Relaxed point defects in LiSi2N3 (Cmc21)

Each is one defect in a periodic cell, named by the atoms that it adds and removes. Nearby atoms may have rearranged, and its site needn't be the most stable one. Unless it was free, the lattice is the bulk crystal's, which may come from another functional.

One interstitial H atom (HLi4N12Si8, net moment 1 μB), relaxed in r2SCAN with the lattice free:
25
Lattice="0.0001 -5.2993 -0.0057 4.6105 2.6444 -4.809 0.0003 -5.289 9.6182" pbc="T T T"
Si 3.073 -1.774 -2.387
N 2.767 -1.889 -0.659
N 1.825 -4.55 -0.649
Li 0.005 -3.493 0.009
Si 3.072 -3.488 0.001
Si 1.558 -0.844 0.062
N 2.755 -3.355 1.719
N 1.864 -6.018 1.774
N 0.005 -3.85 2.071
Si 1.547 -4.418 2.422
Li 0.005 -1.786 2.357
Si 3.133 -1.785 2.431
N 1.853 -4.534 4.15
N 2.796 -7.195 4.159
N 0.005 -6.708 4.457
Li 0.005 -3.469 4.707
Si 1.549 -6.133 4.81
Si 3.062 -3.489 4.872
N 1.866 -6 6.528
N 2.756 -8.663 6.583
N 0.005 -3.752 6.774
Li 0.005 -7.088 6.956
Si 1.487 -4.43 7.241
H 0.006 -5.65 8
N 0.005 -6.754 9.405
